Relaxed structures from a DFT study of the aqueous cleavage of the Si-O bond of SiH3-OSiH3 (a cluster model of hydrogen silsesquioxane) by HF with H3O⁺; 3 further explicit waters, its parts already together

They can include metastable forms and fragments. Learned potentials proposed many of the starting structures.

The reactants' complex (1 F, 16 H, 5 O and 2 Si atoms, charge +1, singlet), relaxed in B3LYP-D4 in a continuum of water:
24
pbc="F F F"
Si 1.221 -2.177 -0.801
O 1.265 -0.511 -0.95
Si 1.351 0.543 -2.247
F -1.88 1.392 -0.977
O 0.933 0.755 1.429
O -0.853 -0.826 2.462
O -2.009 -0.831 -0.043
O -0.393 2.785 0.798
H 0.881 -2.471 0.606
H 0.204 -2.725 -1.725
H 2.556 -2.723 -1.139
H 1.305 1.909 -1.689
H 0.211 0.293 -3.157
H 2.626 0.315 -2.966
H -1.944 0.452 -0.576
H 0.272 0.149 1.907
H 1.135 0.302 0.565
H 0.413 1.641 1.184
H -1.37 -0.47 3.203
H -0.513 -1.684 2.765
H -2.928 -1.138 0.01
H -1.659 -0.86 0.88
H -0.974 2.417 0.093
H 0.15 3.463 0.366

The products' complex (1 F, 16 H, 5 O and 2 Si atoms, charge +1, singlet), relaxed in B3LYP-D4 in a continuum of water:
24
pbc="F F F"
Si 1.851 -1.452 1.6
O 0.898 -0.635 0.496
Si -1.69 -1.594 0.189
F -3.229 -2.138 0.002
O 0.309 2.048 -1.992
O 1.454 -0.476 -2.11
O -2.364 2.077 1.257
O 0.098 1.862 0.532
H 1.253 -1.177 2.924
H 3.245 -0.953 1.542
H 1.828 -2.905 1.31
H -1.553 -0.499 -0.787
H -1.61 -1.155 1.594
H -0.836 -2.759 -0.108
H -2.976 1.821 0.548
H 0.755 1.187 -2.178
H 0.919 2.735 -2.304
H 0.397 0.906 0.649
H 1.166 -0.641 -0.466
H 0.994 -1.141 -2.648
H 2.389 -0.542 -2.365
H -2.574 1.479 1.994
H 0.163 2.027 -0.491
H -0.886 1.926 0.812

An intermediate (1 F, 16 H, 5 O and 2 Si atoms, charge +1, singlet), relaxed in B3LYP-D4 in a continuum of water:
24
pbc="F F F"
Si 2.316 -0.779 2.577
O 1.863 -0.629 0.978
Si 0.106 -1.762 -0.064
F -1.151 -2.562 -0.858
O 1.892 1.763 -0.23
O -3.192 -0.946 -1.779
O -1.927 1.22 -2.098
O -0.83 2.005 -0.002
H 2.014 -2.178 2.948
H 1.543 0.159 3.426
H 3.764 -0.499 2.724
H 0.621 -0.946 -1.175
H -0.666 -1.066 0.98
H 0.911 -2.916 0.369
H -2.548 1.911 -2.39
H 2.205 1.733 -1.149
H 2.41 2.466 0.196
H 1.948 0.263 0.544
H -2.468 0.34 -1.944
H -3.864 -0.885 -1.081
H -2.552 -1.619 -1.466
H -1.47 1.539 -1.192
H 0.155 1.933 -0.075
H -1.078 1.456 0.76

An intermediate (1 F, 16 H, 5 O and 2 Si atoms, charge +1, singlet), relaxed in B3LYP-D4 in a continuum of water:
24
pbc="F F F"
Si -3.089 0.564 1.968
O -1.784 0.342 0.977
Si -0.172 -0.421 1.393
F 1.503 -1.189 1.826
O -0.133 -0.386 -2.584
O -1.905 0.971 -1.421
O 2.413 0.343 -1.713
O 3.24 -1.25 0.116
H -2.752 1.485 3.083
H -3.539 -0.729 2.543
H -4.179 1.151 1.152
H -0.468 -0.454 2.844
H -0.432 -1.619 0.565
H 0.579 0.709 0.803
H 2.513 -1.225 0.872
H -0.251 -1.324 -2.36
H -1.696 1.917 -1.522
H 0.771 -0.151 -2.267
H -1.872 0.728 -0.381
H -1.159 0.419 -1.915
H 2.354 1.249 -1.364
H 3.019 0.401 -2.472
H 2.954 -0.596 -0.627
H 4.084 -0.936 0.487
